Relaxed surfaces of MnNb3O6 (P6322)

Miller indices refer to the conventional cell with roughly a = 5.0 Å, c = 10.7 Å. A slab's termination, or an adsorbate's site, needn't be the most stable one. Unless it was free, the lattice is the bulk crystal's, which may come from another functional.

A (0001) slab (4 Mn, 12 Nb and 24 O atoms, net moment 18.6 μB), relaxed in r2SCAN:
40
Lattice="5.0868 0 0 0 8.8106 0 0 0 25.6544" pbc="T T F"
Mn 5.061 5.868 7.714
O 0.805 4.418 8.804
O 3.393 5.891 8.823
O 0.838 7.3 8.797
O 0.833 1.504 8.883
O 3.437 2.972 8.906
O 3.388 8.779 8.899
Nb 1.675 0.041 10.059
Nb 4.214 1.412 10.072
Nb 1.76 2.92 10.051
Nb 4.193 4.435 10.141
Nb 1.683 5.839 10.115
Nb 4.259 7.369 10.136
O 0.812 1.541 11.335
O 0.825 4.326 11.334
O 0.91 7.349 11.342
O 3.464 2.925 11.358
O 3.355 5.924 11.366
O 3.333 8.766 11.365
Mn 0.045 2.934 12.82
Mn 2.498 7.339 12.835
O 4.275 1.519 14.288
O 1.633 2.944 14.312
O 4.297 4.361 14.289
O 1.731 5.946 14.319
O 4.167 7.33 14.297
O 1.718 8.731 14.32
Nb 3.438 0.029 15.513
Nb 0.86 1.434 15.54
Nb 3.371 2.964 15.519
Nb 0.869 4.447 15.596
Nb 3.416 5.817 15.582
Nb 0.784 7.325 15.604
O 4.194 7.377 16.748
O 4.237 1.486 16.831
O 4.242 4.374 16.755
O 1.711 5.909 16.771
O 1.738 0.012 16.851
O 1.706 2.895 16.857
Mn 2.569 1.462 17.941

A (0001) slab (2 Mn, 6 Nb and 12 O atoms, net moment 10.3 μB), relaxed in r2SCAN with the first 10 atoms held:
20
Lattice="5.0868 0 0 -2.5434 4.4053 0 0 0 24.1862" pbc="T T F"
Nb 1.664 0 10.109
Nb -0.832 1.441 10.109
Nb 1.712 2.965 10.109
O 0.831 1.52 11.359
O -1.642 2.926 11.359
O 0.811 4.364 11.359
Mn 0 2.937 12.827
O -0.831 1.52 14.295
O 1.642 2.926 14.295
O -0.811 4.364 14.295
Mn 2.543 1.468 7.595
O 3.363 0.029 8.808
O 0.887 1.479 8.808
O 3.38 2.898 8.808
Nb 3.442 0.09 15.57
Nb 0.9 1.38 15.57
Nb 3.288 2.936 15.57
O -0.808 1.538 16.712
O 1.615 2.936 16.712
O -0.807 4.336 16.712
